Relaxed structures from a DFT study of an adlayer of atomic F on Hf/N-terminated HfN(100)

They can include metastable forms and reference structures, such as a clean host or a free molecule. Learned potentials proposed many of the starting structures, and made any amorphous part.

A slab (FHf40N40), relaxed in rev-vdW-DF2 with the first 40 atoms held:
81
Lattice="10.1277 0 0 0 10.1277 0 0 0 22.5" pbc="T T F"
N 0.01 0 6
Hf 5.074 0 6
N 3.048 1.013 6
Hf 8.112 1.013 6
Hf 1.023 2.026 6
N 6.087 2.026 6
Hf 4.061 3.038 6
N 9.125 3.038 6
N 2.035 4.051 6
Hf 7.099 4.051 6
Hf 0.01 5.064 6
N 5.074 5.064 6
Hf 3.048 6.077 6
N 8.112 6.077 6
N 1.023 7.089 6
Hf 6.087 7.089 6
N 4.061 8.102 6
Hf 9.125 8.102 6
Hf 2.035 9.115 6
N 7.099 9.115 6
Hf 0.01 0 8.265
N 5.074 0 8.265
Hf 3.048 1.013 8.265
N 8.112 1.013 8.265
N 1.023 2.026 8.265
Hf 6.087 2.026 8.265
N 4.061 3.038 8.265
Hf 9.125 3.038 8.265
Hf 2.035 4.051 8.265
N 7.099 4.051 8.265
N 0.01 5.064 8.265
Hf 5.074 5.064 8.265
N 3.048 6.077 8.265
Hf 8.112 6.077 8.265
Hf 1.023 7.089 8.265
N 6.087 7.089 8.265
Hf 4.061 8.102 8.265
N 9.125 8.102 8.265
N 2.035 9.115 8.265
Hf 7.099 9.115 8.265
Hf 5.051 0.011 10.525
Hf 8.111 1.012 10.53
Hf 1.043 2.013 10.525
Hf 4.048 3.016 10.525
Hf 7.096 4.052 10.53
Hf 0.007 5.06 10.53
Hf 3.047 6.076 10.53
N 8.111 6.076 10.548
Hf 6.087 7.091 10.53
Hf 9.127 8.1 10.53
Hf 2.046 9.136 10.525
N 0.011 0 10.558
N 3.047 1.012 10.598
N 6.083 2.024 10.558
N 9.132 3.033 10.559
N 2.035 4.048 10.558
N 5.068 5.055 10.559
N 1.026 7.097 10.559
N 4.059 8.104 10.558
N 7.09 9.119 10.559
Hf 6.096 2.028 12.707
Hf 9.119 3.041 12.707
Hf 2.03 4.062 12.707
Hf 5.076 5.067 12.707
Hf 8.111 6.076 12.71
Hf 1.017 7.085 12.707
Hf 4.063 8.089 12.707
Hf 7.101 9.11 12.707
Hf 10.124 10.123 12.707
N 1.016 2.029 12.811
N 4.064 3.042 12.811
N 2.03 9.11 12.811
N 5.076 10.123 12.811
N 8.11 1.012 12.853
N 7.095 4.051 12.854
N 0.008 5.06 12.854
N 3.046 6.076 12.853
N 6.086 7.091 12.854
N 9.126 8.101 12.854
Hf 3.046 1.012 12.988
F 3.046 1.013 14.947

A slab (FHf40N40), relaxed in rev-vdW-DF2 with the first 40 atoms held:
81
Lattice="10.1277 0 0 0 10.1277 0 0 0 22.5" pbc="T T F"
N 0.01 0 6
Hf 5.074 0 6
N 3.048 1.013 6
Hf 8.112 1.013 6
Hf 1.023 2.026 6
N 6.087 2.026 6
Hf 4.061 3.038 6
N 9.125 3.038 6
N 2.035 4.051 6
Hf 7.099 4.051 6
Hf 0.01 5.064 6
N 5.074 5.064 6
Hf 3.048 6.077 6
N 8.112 6.077 6
N 1.023 7.089 6
Hf 6.087 7.089 6
N 4.061 8.102 6
Hf 9.125 8.102 6
Hf 2.035 9.115 6
N 7.099 9.115 6
Hf 0.01 0 8.265
N 5.074 0 8.265
Hf 3.048 1.013 8.265
N 8.112 1.013 8.265
N 1.023 2.026 8.265
Hf 6.087 2.026 8.265
N 4.061 3.038 8.265
Hf 9.125 3.038 8.265
Hf 2.035 4.051 8.265
N 7.099 4.051 8.265
N 0.01 5.064 8.265
Hf 5.074 5.064 8.265
N 3.048 6.077 8.265
Hf 8.112 6.077 8.265
Hf 1.023 7.089 8.265
N 6.087 7.089 8.265
Hf 4.061 8.102 8.265
N 9.125 8.102 8.265
N 2.035 9.115 8.265
Hf 7.099 9.115 8.265
Hf 5.075 0.003 10.53
Hf 8.114 1.011 10.53
Hf 1.033 2.046 10.525
Hf 4.039 3.05 10.525
Hf 7.098 4.05 10.53
Hf 0.03 5.052 10.525
Hf 3.035 6.055 10.525
Hf 6.083 7.091 10.53
Hf 9.122 8.099 10.53
Hf 2.034 9.114 10.53
N 7.098 9.114 10.547
N 0.014 0.008 10.558
N 3.047 1.015 10.556
N 6.077 2.03 10.557
N 9.127 3.039 10.556
N 2.034 4.051 10.597
N 5.07 5.063 10.556
N 8.119 6.072 10.558
N 1.022 7.086 10.556
N 4.055 8.094 10.558
Hf 3.05 1 12.707
Hf 6.089 2.021 12.706
Hf 9.111 3.034 12.706
Hf 5.084 5.067 12.707
Hf 8.106 6.08 12.706
Hf 1.017 7.101 12.707
Hf 4.063 8.106 12.707
Hf 7.098 9.114 12.709
Hf 0.004 10.123 12.706
N 1.016 2.021 12.811
N 4.063 3.033 12.811
N 0.004 5.067 12.811
N 3.05 6.08 12.811
N 5.072 0.002 12.856
N 8.113 1.011 12.856
N 7.097 4.051 12.854
N 6.082 7.09 12.855
N 9.122 8.099 12.855
N 2.033 9.114 12.854
Hf 2.034 4.051 12.985
F 2.033 4.051 14.943

A slab (F4Hf40N40), relaxed in rev-vdW-DF2 with the first 40 atoms held:
84
Lattice="10.1277 0 0 0 10.1277 0 0 0 22.5" pbc="T T F"
N 0.01 0 6
Hf 5.074 0 6
N 3.048 1.013 6
Hf 8.112 1.013 6
Hf 1.023 2.026 6
N 6.087 2.026 6
Hf 4.061 3.038 6
N 9.125 3.038 6
N 2.035 4.051 6
Hf 7.099 4.051 6
Hf 0.01 5.064 6
N 5.074 5.064 6
Hf 3.048 6.077 6
N 8.112 6.077 6
N 1.023 7.089 6
Hf 6.087 7.089 6
N 4.061 8.102 6
Hf 9.125 8.102 6
Hf 2.035 9.115 6
N 7.099 9.115 6
Hf 0.01 0 8.265
N 5.074 0 8.265
Hf 3.048 1.013 8.265
N 8.112 1.013 8.265
N 1.023 2.026 8.265
Hf 6.087 2.026 8.265
N 4.061 3.038 8.265
Hf 9.125 3.038 8.265
Hf 2.035 4.051 8.265
N 7.099 4.051 8.265
N 0.01 5.064 8.265
Hf 5.074 5.064 8.265
N 3.048 6.077 8.265
Hf 8.112 6.077 8.265
Hf 1.023 7.089 8.265
N 6.087 7.089 8.265
Hf 4.061 8.102 8.265
N 9.125 8.102 8.265
N 2.035 9.115 8.265
Hf 7.099 9.115 8.265
Hf 5.05 0.01 10.512
Hf 8.137 1.003 10.512
Hf 1.04 1.992 10.51
Hf 4.062 3.039 10.512
Hf 7.084 4.085 10.51
Hf 10.114 5.074 10.511
Hf 3.073 6.067 10.512
Hf 6.104 7.056 10.51
Hf 9.126 8.102 10.512
Hf 2.019 9.149 10.51
N 3.051 1.018 10.598
N 6.096 2.032 10.576
N 9.126 3.039 10.576
N 2.027 4.045 10.576
N 5.072 5.06 10.598
N 8.115 6.081 10.598
N 1.032 7.096 10.576
N 4.062 8.102 10.576
N 7.091 9.109 10.576
N 0.008 10.123 10.598
Hf 6.092 2.018 12.699
Hf 9.126 3.039 12.701
Hf 2.031 4.06 12.699
Hf 1.029 7.082 12.699
Hf 4.062 8.103 12.701
Hf 7.095 9.123 12.699
N 8.106 1.022 12.806
N 1.023 2.035 12.785
N 4.062 3.039 12.766
N 7.101 4.042 12.785
N 0.018 5.056 12.806
N 3.042 6.086 12.806
N 6.087 7.099 12.785
N 9.126 8.102 12.767
N 2.037 9.106 12.785
N 5.082 10.12 12.806
Hf 3.06 1.016 12.991
Hf 5.063 5.062 12.991
Hf 8.126 6.079 12.991
Hf 10.126 10.125 12.991
F 3.121 1.037 14.921
F 5.002 5.042 14.921
F 8.187 6.097 14.921
F 10.066 10.107 14.921

A slab (F4Hf40N40), relaxed in rev-vdW-DF2 with the first 40 atoms held:
84
Lattice="10.1277 0 0 0 10.1277 0 0 0 22.5" pbc="T T F"
N 0.01 0 6
Hf 5.074 0 6
N 3.048 1.013 6
Hf 8.112 1.013 6
Hf 1.023 2.026 6
N 6.087 2.026 6
Hf 4.061 3.038 6
N 9.125 3.038 6
N 2.035 4.051 6
Hf 7.099 4.051 6
Hf 0.01 5.064 6
N 5.074 5.064 6
Hf 3.048 6.077 6
N 8.112 6.077 6
N 1.023 7.089 6
Hf 6.087 7.089 6
N 4.061 8.102 6
Hf 9.125 8.102 6
Hf 2.035 9.115 6
N 7.099 9.115 6
Hf 0.01 0 8.265
N 5.074 0 8.265
Hf 3.048 1.013 8.265
N 8.112 1.013 8.265
N 1.023 2.026 8.265
Hf 6.087 2.026 8.265
N 4.061 3.038 8.265
Hf 9.125 3.038 8.265
Hf 2.035 4.051 8.265
N 7.099 4.051 8.265
N 0.01 5.064 8.265
Hf 5.074 5.064 8.265
N 3.048 6.077 8.265
Hf 8.112 6.077 8.265
Hf 1.023 7.089 8.265
N 6.087 7.089 8.265
Hf 4.061 8.102 8.265
N 9.125 8.102 8.265
N 2.035 9.115 8.265
Hf 7.099 9.115 8.265
Hf 5.075 0.005 10.515
Hf 8.112 1.013 10.517
Hf 1.02 2.021 10.515
Hf 4.056 3.04 10.515
Hf 7.085 4.022 10.512
Hf 0.039 5.051 10.511
Hf 3.049 6.076 10.517
Hf 6.059 7.104 10.511
Hf 9.139 8.131 10.511
Hf 2.04 9.112 10.515
N 0.014 0.004 10.606
N 3.048 1.012 10.57
N 6.083 2.022 10.607
N 9.126 3.038 10.558
N 2.039 4.048 10.607
N 5.073 5.063 10.558
N 8.112 6.077 10.589
N 1.024 7.09 10.558
N 4.057 8.106 10.606
N 7.099 9.116 10.558
Hf 3.047 1.013 12.702
Hf 9.122 3.048 12.697
Hf 5.085 5.067 12.697
Hf 8.112 6.077 12.699
Hf 1.013 7.087 12.698
Hf 7.102 9.104 12.698
N 5.072 0.001 12.777
N 8.113 1.013 12.773
N 1.024 2.025 12.777
N 4.061 3.037 12.776
N 7.104 4.056 12.806
N 0.006 5.068 12.806
N 3.049 6.077 12.773
N 6.092 7.085 12.806
N 9.12 8.097 12.806
N 2.036 9.117 12.777
Hf 6.089 2.026 13.001
Hf 2.034 4.055 13.001
Hf 4.062 8.1 13.001
Hf 0.006 10.126 13.001
F 6.093 2.03 14.931
F 2.032 4.058 14.931
F 4.066 8.095 14.932
F 0.002 10.123 14.932

A slab (F4Hf40N40), relaxed in rev-vdW-DF2 with the first 40 atoms held:
84
Lattice="10.1277 0 0 0 10.1277 0 0 0 22.5" pbc="T T F"
N 0.01 0 6
Hf 5.074 0 6
N 3.048 1.013 6
Hf 8.112 1.013 6
Hf 1.023 2.026 6
N 6.087 2.026 6
Hf 4.061 3.038 6
N 9.125 3.038 6
N 2.035 4.051 6
Hf 7.099 4.051 6
Hf 0.01 5.064 6
N 5.074 5.064 6
Hf 3.048 6.077 6
N 8.112 6.077 6
N 1.023 7.089 6
Hf 6.087 7.089 6
N 4.061 8.102 6
Hf 9.125 8.102 6
Hf 2.035 9.115 6
N 7.099 9.115 6
Hf 0.01 0 8.265
N 5.074 0 8.265
Hf 3.048 1.013 8.265
N 8.112 1.013 8.265
N 1.023 2.026 8.265
Hf 6.087 2.026 8.265
N 4.061 3.038 8.265
Hf 9.125 3.038 8.265
Hf 2.035 4.051 8.265
N 7.099 4.051 8.265
N 0.01 5.064 8.265
Hf 5.074 5.064 8.265
N 3.048 6.077 8.265
Hf 8.112 6.077 8.265
Hf 1.023 7.089 8.265
N 6.087 7.089 8.265
Hf 4.061 8.102 8.265
N 9.125 8.102 8.265
N 2.035 9.115 8.265
Hf 7.099 9.115 8.265
Hf 5.08 0 10.514
Hf 8.116 1.012 10.514
Hf 1.029 2.049 10.521
Hf 4.023 3.019 10.508
Hf 7.123 4.039 10.512
Hf 0.019 5.026 10.509
Hf 3.036 6.056 10.506
Hf 6.099 7.116 10.512
Hf 9.101 8.111 10.514
Hf 2.05 9.146 10.511
N 0.014 0.009 10.573
N 3.049 1.014 10.607
N 6.079 2.028 10.572
N 9.127 3.03 10.608
N 2.035 4.051 10.599
N 5.077 5.059 10.585
N 8.121 6.071 10.56
N 1.016 7.091 10.585
N 4.058 8.098 10.562
N 7.099 9.124 10.601
Hf 6.088 2.032 12.699
Hf 5.078 5.07 12.7
Hf 8.106 6.079 12.696
Hf 1.024 7.095 12.7
Hf 4.059 8.096 12.695
Hf 0.011 10.116 12.703
N 5.079 0.002 12.769
N 8.112 1.009 12.773
N 1.019 2.02 12.776
N 4.074 3.037 12.783
N 7.089 4.057 12.801
N 0.005 5.073 12.779
N 3.056 6.09 12.791
N 6.08 7.085 12.807
N 9.13 8.096 12.81
N 2.029 9.107 12.801
Hf 3.051 1.003 13.002
Hf 9.116 3.039 13.003
Hf 2.045 4.067 12.988
Hf 7.099 9.111 12.997
F 3.079 0.927 14.927
F 9.04 3.028 14.928
F 2.098 4.174 14.912
F 7.097 9.105 14.931

A slab (F4Hf40N40), relaxed in rev-vdW-DF2 with the first 40 atoms held:
84
Lattice="10.1277 0 0 0 10.1277 0 0 0 22.5" pbc="T T F"
N 0.01 0 6
Hf 5.074 0 6
N 3.048 1.013 6
Hf 8.112 1.013 6
Hf 1.023 2.026 6
N 6.087 2.026 6
Hf 4.061 3.038 6
N 9.125 3.038 6
N 2.035 4.051 6
Hf 7.099 4.051 6
Hf 0.01 5.064 6
N 5.074 5.064 6
Hf 3.048 6.077 6
N 8.112 6.077 6
N 1.023 7.089 6
Hf 6.087 7.089 6
N 4.061 8.102 6
Hf 9.125 8.102 6
Hf 2.035 9.115 6
N 7.099 9.115 6
Hf 0.01 0 8.265
N 5.074 0 8.265
Hf 3.048 1.013 8.265
N 8.112 1.013 8.265
N 1.023 2.026 8.265
Hf 6.087 2.026 8.265
N 4.061 3.038 8.265
Hf 9.125 3.038 8.265
Hf 2.035 4.051 8.265
N 7.099 4.051 8.265
N 0.01 5.064 8.265
Hf 5.074 5.064 8.265
N 3.048 6.077 8.265
Hf 8.112 6.077 8.265
Hf 1.023 7.089 8.265
N 6.087 7.089 8.265
Hf 4.061 8.102 8.265
N 9.125 8.102 8.265
N 2.035 9.115 8.265
Hf 7.099 9.115 8.265
Hf 8.146 1.027 10.512
Hf 1.011 1.997 10.519
Hf 4.046 3.015 10.509
Hf 7.119 4.042 10.512
Hf 10.126 5.035 10.51
Hf 3.061 6.106 10.51
Hf 6.068 7.099 10.512
Hf 9.141 8.126 10.509
Hf 2.049 9.144 10.519
Hf 5.041 10.114 10.512
N 3.043 1.016 10.606
N 6.089 2.014 10.577
N 9.131 3.033 10.598
N 2.033 4.048 10.579
N 5.076 5.054 10.565
N 8.111 6.087 10.565
N 1.026 7.093 10.579
N 4.056 8.108 10.597
N 7.098 9.127 10.577
N 0.016 10.125 10.605
Hf 6.085 2.035 12.7
Hf 2.042 4.06 12.703
Hf 5.077 5.067 12.694
Hf 8.111 6.074 12.694
Hf 1.018 7.081 12.703
Hf 7.103 9.107 12.7
N 5.088 -0.001 12.782
N 8.099 1.014 12.782
N 1.024 2.031 12.77
N 4.069 3.051 12.795
N 7.09 4.055 12.803
N 0.019 5.071 12.803
N 3.04 6.07 12.803
N 6.098 7.086 12.803
N 9.119 8.09 12.795
N 2.036 9.111 12.77
Hf 3.056 1.026 13
Hf 9.121 3.05 12.993
Hf 4.067 8.091 12.993
Hf 0.003 10.116 13.001
F 3.11 1.113 14.921
F 9.095 3.118 14.923
F 4.093 8.024 14.923
F 10.078 10.027 14.921

A slab (F6Hf40N40), relaxed in rev-vdW-DF2 with the first 40 atoms held:
86
Lattice="10.1277 0 0 0 10.1277 0 0 0 22.5" pbc="T T F"
N 0.01 0 6
Hf 5.074 0 6
N 3.048 1.013 6
Hf 8.112 1.013 6
Hf 1.023 2.026 6
N 6.087 2.026 6
Hf 4.061 3.038 6
N 9.125 3.038 6
N 2.035 4.051 6
Hf 7.099 4.051 6
Hf 0.01 5.064 6
N 5.074 5.064 6
Hf 3.048 6.077 6
N 8.112 6.077 6
N 1.023 7.089 6
Hf 6.087 7.089 6
N 4.061 8.102 6
Hf 9.125 8.102 6
Hf 2.035 9.115 6
N 7.099 9.115 6
Hf 0.01 0 8.265
N 5.074 0 8.265
Hf 3.048 1.013 8.265
N 8.112 1.013 8.265
N 1.023 2.026 8.265
Hf 6.087 2.026 8.265
N 4.061 3.038 8.265
Hf 9.125 3.038 8.265
Hf 2.035 4.051 8.265
N 7.099 4.051 8.265
N 0.01 5.064 8.265
Hf 5.074 5.064 8.265
N 3.048 6.077 8.265
Hf 8.112 6.077 8.265
Hf 1.023 7.089 8.265
N 6.087 7.089 8.265
Hf 4.061 8.102 8.265
N 9.125 8.102 8.265
N 2.035 9.115 8.265
Hf 7.099 9.115 8.265
Hf 5.07 0.001 10.498
Hf 8.111 1.01 10.498
Hf 1.022 2.026 10.501
Hf 4.062 3.041 10.498
Hf 7.102 4.05 10.498
Hf 0.021 5.088 10.504
Hf 3.024 6.088 10.504
Hf 6.086 7.089 10.501
Hf 9.149 8.09 10.504
Hf 2.023 9.091 10.504
N 0.009 -0.001 10.61
N 3.044 1.006 10.583
N 6.086 2.026 10.605
N 9.129 3.045 10.583
N 2.036 4.052 10.61
N 5.067 5.068 10.583
N 8.113 6.076 10.61
N 1.022 7.089 10.605
N 4.06 8.103 10.61
N 7.105 9.111 10.583
Hf 3.049 1.016 12.7
Hf 9.123 3.035 12.7
Hf 5.077 5.062 12.7
Hf 7.096 9.116 12.7
N 5.073 0.004 12.76
N 8.107 1.013 12.76
N 1.022 2.025 12.755
N 4.065 3.038 12.76
N 7.099 4.047 12.76
N 0.003 5.05 12.757
N 3.062 6.07 12.757
N 6.086 7.089 12.755
N 9.111 8.109 12.757
N 2.042 9.129 12.757
Hf 0.008 0.007 13.005
Hf 6.086 2.025 12.995
Hf 2.037 4.044 13.004
Hf 8.105 6.074 13.005
Hf 1.022 7.089 12.993
Hf 4.068 8.104 13.004
F 10.107 0.091 14.915
F 6.087 2.026 14.915
F 2.066 3.962 14.915
F 8.022 6.046 14.915
F 1.022 7.09 14.895
F 4.15 8.133 14.915

A slab (F6Hf40N40), relaxed in rev-vdW-DF2 with the first 40 atoms held:
86
Lattice="10.1277 0 0 0 10.1277 0 0 0 22.5" pbc="T T F"
N 0.01 0 6
Hf 5.074 0 6
N 3.048 1.013 6
Hf 8.112 1.013 6
Hf 1.023 2.026 6
N 6.087 2.026 6
Hf 4.061 3.038 6
N 9.125 3.038 6
N 2.035 4.051 6
Hf 7.099 4.051 6
Hf 0.01 5.064 6
N 5.074 5.064 6
Hf 3.048 6.077 6
N 8.112 6.077 6
N 1.023 7.089 6
Hf 6.087 7.089 6
N 4.061 8.102 6
Hf 9.125 8.102 6
Hf 2.035 9.115 6
N 7.099 9.115 6
Hf 0.01 0 8.265
N 5.074 0 8.265
Hf 3.048 1.013 8.265
N 8.112 1.013 8.265
N 1.023 2.026 8.265
Hf 6.087 2.026 8.265
N 4.061 3.038 8.265
Hf 9.125 3.038 8.265
Hf 2.035 4.051 8.265
N 7.099 4.051 8.265
N 0.01 5.064 8.265
Hf 5.074 5.064 8.265
N 3.048 6.077 8.265
Hf 8.112 6.077 8.265
Hf 1.023 7.089 8.265
N 6.087 7.089 8.265
Hf 4.061 8.102 8.265
N 9.125 8.102 8.265
N 2.035 9.115 8.265
Hf 7.099 9.115 8.265
Hf 5.074 0 10.494
Hf 8.133 0.971 10.494
Hf 1.053 2.018 10.502
Hf 4.031 3.045 10.502
Hf 7.079 4.093 10.494
Hf 0.01 5.064 10.494
Hf 3.069 6.035 10.494
Hf 6.116 7.082 10.502
Hf 9.095 8.109 10.502
Hf 2.015 9.156 10.494
N 0.01 0 10.609
N 3.055 1.013 10.611
N 6.091 2.032 10.608
N 9.12 3.032 10.608
N 2.029 4.051 10.611
N 5.074 5.064 10.609
N 8.119 6.077 10.611
N 1.027 7.095 10.608
N 4.056 8.096 10.608
N 7.093 9.115 10.611
N 5.073 0 12.743
Hf 6.088 2.024 12.705
Hf 9.123 3.04 12.705
N 0.01 5.064 12.744
Hf 1.024 7.088 12.705
Hf 4.059 8.104 12.705
N 8.108 1.03 12.768
N 1.016 2.03 12.753
N 4.068 3.034 12.752
N 7.103 4.034 12.768
N 3.044 6.093 12.768
N 6.08 7.094 12.752
N 9.132 8.098 12.753
N 2.039 9.098 12.768
Hf 0.01 0 12.994
Hf 3.059 1.008 12.998
Hf 2.024 4.056 12.998
Hf 5.074 5.064 12.994
Hf 8.123 6.072 12.998
Hf 7.088 9.119 12.997
F 0.01 0.001 14.905
F 3.162 0.958 14.906
F 1.921 4.106 14.906
F 5.074 5.064 14.905
F 8.226 6.021 14.905
F 6.985 9.171 14.905

A slab (F6Hf40N40), relaxed in rev-vdW-DF2 with the first 40 atoms held:
86
Lattice="10.1277 0 0 0 10.1277 0 0 0 22.5" pbc="T T F"
N 0.01 0 6
Hf 5.074 0 6
N 3.048 1.013 6
Hf 8.112 1.013 6
Hf 1.023 2.026 6
N 6.087 2.026 6
Hf 4.061 3.038 6
N 9.125 3.038 6
N 2.035 4.051 6
Hf 7.099 4.051 6
Hf 0.01 5.064 6
N 5.074 5.064 6
Hf 3.048 6.077 6
N 8.112 6.077 6
N 1.023 7.089 6
Hf 6.087 7.089 6
N 4.061 8.102 6
Hf 9.125 8.102 6
Hf 2.035 9.115 6
N 7.099 9.115 6
Hf 0.01 0 8.265
N 5.074 0 8.265
Hf 3.048 1.013 8.265
N 8.112 1.013 8.265
N 1.023 2.026 8.265
Hf 6.087 2.026 8.265
N 4.061 3.038 8.265
Hf 9.125 3.038 8.265
Hf 2.035 4.051 8.265
N 7.099 4.051 8.265
N 0.01 5.064 8.265
Hf 5.074 5.064 8.265
N 3.048 6.077 8.265
Hf 8.112 6.077 8.265
Hf 1.023 7.089 8.265
N 6.087 7.089 8.265
Hf 4.061 8.102 8.265
N 9.125 8.102 8.265
N 2.035 9.115 8.265
Hf 7.099 9.115 8.265
Hf 5.067 -0.001 10.498
Hf 8.124 0.966 10.494
Hf 1.044 1.988 10.493
Hf 4.061 3.038 10.496
Hf 7.079 4.088 10.493
Hf 10.125 5.111 10.494
Hf 3.056 6.078 10.498
Hf 6.12 7.082 10.504
Hf 9.125 8.102 10.519
Hf 2.002 9.123 10.504
N 3.05 1.008 10.609
N 6.098 2.026 10.59
N 9.125 3.038 10.614
N 2.024 4.05 10.59
N 5.072 5.069 10.609
N 8.116 6.08 10.611
N 1.026 7.093 10.616
N 4.061 8.102 10.6
N 7.096 9.111 10.616
N 0.007 10.124 10.611
Hf 6.084 2.024 12.696
Hf 9.126 3.038 12.703
Hf 2.038 4.053 12.696
Hf 4.061 8.103 12.707
N 5.067 0.001 12.75
N 8.103 1.03 12.762
N 1.023 2.046 12.763
N 4.061 3.038 12.751
N 7.099 4.03 12.763
N 0.019 5.046 12.762
N 3.055 6.076 12.75
N 6.076 7.092 12.76
N 9.125 8.102 12.76
N 2.046 9.112 12.76
Hf 0.007 0.006 12.996
Hf 3.055 1.017 12.999
Hf 5.067 5.061 12.998
Hf 8.116 6.069 12.997
Hf 1.033 7.085 13.009
Hf 7.09 9.119 13.009
F 10.112 0.104 14.902
F 3.131 1.057 14.912
F 4.99 5.02 14.911
F 8.139 5.971 14.902
F 1.143 7.025 14.914
F 6.979 9.179 14.915

A slab (F6Hf40N40), relaxed in rev-vdW-DF2 with the first 40 atoms held:
86
Lattice="10.1277 0 0 0 10.1277 0 0 0 22.5" pbc="T T F"
N 0.01 0 6
Hf 5.074 0 6
N 3.048 1.013 6
Hf 8.112 1.013 6
Hf 1.023 2.026 6
N 6.087 2.026 6
Hf 4.061 3.038 6
N 9.125 3.038 6
N 2.035 4.051 6
Hf 7.099 4.051 6
Hf 0.01 5.064 6
N 5.074 5.064 6
Hf 3.048 6.077 6
N 8.112 6.077 6
N 1.023 7.089 6
Hf 6.087 7.089 6
N 4.061 8.102 6
Hf 9.125 8.102 6
Hf 2.035 9.115 6
N 7.099 9.115 6
Hf 0.01 0 8.265
N 5.074 0 8.265
Hf 3.048 1.013 8.265
N 8.112 1.013 8.265
N 1.023 2.026 8.265
Hf 6.087 2.026 8.265
N 4.061 3.038 8.265
Hf 9.125 3.038 8.265
Hf 2.035 4.051 8.265
N 7.099 4.051 8.265
N 0.01 5.064 8.265
Hf 5.074 5.064 8.265
N 3.048 6.077 8.265
Hf 8.112 6.077 8.265
Hf 1.023 7.089 8.265
N 6.087 7.089 8.265
Hf 4.061 8.102 8.265
N 9.125 8.102 8.265
N 2.035 9.115 8.265
Hf 7.099 9.115 8.265
Hf 8.141 1.001 10.504
Hf 1.015 2.023 10.519
Hf 4.012 3.02 10.492
Hf 7.125 4.038 10.495
Hf 0.028 5.019 10.493
Hf 3.05 6.081 10.493
Hf 6.072 7.129 10.491
Hf 9.111 8.141 10.495
Hf 2.051 9.149 10.502
Hf 5.068 10.1 10.504
N 0.018 0 10.614
N 3.049 1.014 10.613
N 6.081 2.02 10.608
N 9.126 3.03 10.613
N 2.035 4.05 10.61
N 5.077 5.059 10.598
N 8.119 6.084 10.597
N 1.017 7.093 10.608
N 4.054 8.103 10.608
N 7.1 9.122 10.609
N 5.084 0.004 12.749
Hf 6.087 2.033 12.707
Hf 5.075 5.063 12.696
N 3.048 6.078 12.739
Hf 8.108 6.07 12.697
Hf 1.022 7.088 12.704
N 8.103 1.017 12.755
N 1.02 2.03 12.759
N 4.075 3.045 12.761
N 7.082 4.059 12.787
N 0.007 5.08 12.766
N 6.092 7.075 12.758
N 9.129 8.081 12.759
N 2.036 9.104 12.75
Hf 3.058 1.015 13.006
Hf 9.115 3.043 13.002
Hf 2.041 4.061 12.999
Hf 4.054 8.091 12.997
Hf 7.099 9.114 12.995
Hf 0.017 10.122 13.006
F 3.158 1.048 14.908
F 9.014 3.111 14.912
F 2.095 4.182 14.907
F 4.013 7.967 14.903
F 7.094 9.082 14.905
F 0.044 10.036 14.908

A slab (F8Hf40N40), relaxed in rev-vdW-DF2 with the first 40 atoms held:
88
Lattice="10.1277 0 0 0 10.1277 0 0 0 22.5" pbc="T T F"
N 0.01 0 6
Hf 5.074 0 6
N 3.048 1.013 6
Hf 8.112 1.013 6
Hf 1.023 2.026 6
N 6.087 2.026 6
Hf 4.061 3.038 6
N 9.125 3.038 6
N 2.035 4.051 6
Hf 7.099 4.051 6
Hf 0.01 5.064 6
N 5.074 5.064 6
Hf 3.048 6.077 6
N 8.112 6.077 6
N 1.023 7.089 6
Hf 6.087 7.089 6
N 4.061 8.102 6
Hf 9.125 8.102 6
Hf 2.035 9.115 6
N 7.099 9.115 6
Hf 0.01 0 8.265
N 5.074 0 8.265
Hf 3.048 1.013 8.265
N 8.112 1.013 8.265
N 1.023 2.026 8.265
Hf 6.087 2.026 8.265
N 4.061 3.038 8.265
Hf 9.125 3.038 8.265
Hf 2.035 4.051 8.265
N 7.099 4.051 8.265
N 0.01 5.064 8.265
Hf 5.074 5.064 8.265
N 3.048 6.077 8.265
Hf 8.112 6.077 8.265
Hf 1.023 7.089 8.265
N 6.087 7.089 8.265
Hf 4.061 8.102 8.265
N 9.125 8.102 8.265
N 2.035 9.115 8.265
Hf 7.099 9.115 8.265
Hf 8.147 1.004 10.494
Hf 1.023 2.026 10.509
Hf 4.026 3.047 10.494
Hf 7.108 4.086 10.494
Hf 0.001 5.029 10.494
Hf 3.083 6.068 10.494
Hf 6.087 7.089 10.509
Hf 9.09 8.111 10.494
Hf 2.044 9.15 10.494
Hf 5.065 10.093 10.494
N 3.053 1.015 10.613
N 6.087 2.026 10.637
N 9.121 3.036 10.613
N 2.034 4.055 10.613
N 5.076 5.06 10.613
N 8.116 6.079 10.613
N 1.023 7.089 10.637
N 4.057 8.1 10.613
N 7.097 9.119 10.613
N 0.012 10.123 10.613
N 5.08 0.01 12.733
N 8.102 1.019 12.733
N 1.023 2.026 12.739
Hf 6.087 2.026 12.719
N 4.071 3.032 12.733
N 7.093 4.041 12.733
N 0.016 5.074 12.733
N 3.038 6.083 12.733
Hf 1.023 7.089 12.719
N 6.087 7.089 12.739
N 9.135 8.096 12.733
N 2.029 9.105 12.733
Hf 3.054 1.016 13.007
Hf 9.12 3.035 13.007
Hf 2.032 4.056 13.007
Hf 5.077 5.059 13.007
Hf 8.117 6.08 13.007
Hf 4.056 8.099 13.007
Hf 7.096 9.12 13.007
Hf 0.013 10.122 13.007
F 3.14 1.051 14.901
F 9.032 3.001 14.901
F 1.997 4.143 14.901
F 5.111 4.971 14.901
F 8.204 6.115 14.901
F 3.969 8.064 14.901
F 7.061 9.208 14.901
F 0.047 10.036 14.901
